Relaxed crystal structures

CaPtIn (Pnma), relaxed in r2SCAN+rVV10:
{"group": "Pnma", "cell": {"a": 7.243, "b": 4.377, "c": 8.351}, "sites": [["Ca", "4c", 0.0305, 0.25, 0.1772], ["Pt", "4c", 0.2681, 0.25, 0.8764], ["In", "4c", 0.1483, 0.25, 0.5648]]}

PdZnIn (Cmcm), relaxed in r2SCAN+rVV10:
{"group": "Cmcm", "cell": {"a": 4.124, "b": 9.46, "c": 5.224}, "sites": [["Pd", "4c", 0, 0.4141, 0.25], ["Zn", "4a", 0, 0, 0], ["In", "4c", 0, 0.7097, 0.25]]}

PdZnIn (Pnma), relaxed in r2SCAN+rVV10:
{"group": "Pnma", "cell": {"a": 5.706, "b": 4.215, "c": 8.325}, "sites": [["In", "4c", 0.0786, 0.25, 0.1496], ["Pd", "4c", 0.2454, 0.25, 0.8285], ["Zn", "4c", 0.1332, 0.25, 0.5154]]}

Hf2CoIn (C2/m), relaxed in r2SCAN+rVV10:
{"group": "C2/m", "cell": {"a": 13.086, "b": 3.3, "c": 7.091, "beta": 96.32}, "sites": [["Hf", "4i", 0.0532, 0, 0.3071], ["Hf", "4i", 0.2326, 0, 0.6781], ["Co", "4i", 0.406, 0, 0.4208], ["In", "4i", 0.3865, 0, 0.0372]]}

Hf2CoIn (Fm-3m), relaxed in r2SCAN+rVV10:
{"group": "Fm-3m", "cell": {"a": 6.676}, "sites": [["Hf", "8c", 0.25, 0.25, 0.25], ["Co", "4a", 0, 0, 0], ["In", "4b", 0.5, 0.5, 0.5]]}

CoIn2 (Fddd), relaxed in r2SCAN+rVV10:
{"group": "Fddd", "origin": 2, "cell": {"a": 5.383, "b": 9.093, "c": 17.83}, "sites": [["Co", "16g", 0.125, 0.125, 0.2518], ["In", "16f", 0.125, 0.2899, 0.125], ["In", "16g", 0.125, 0.125, 0.5403]]}
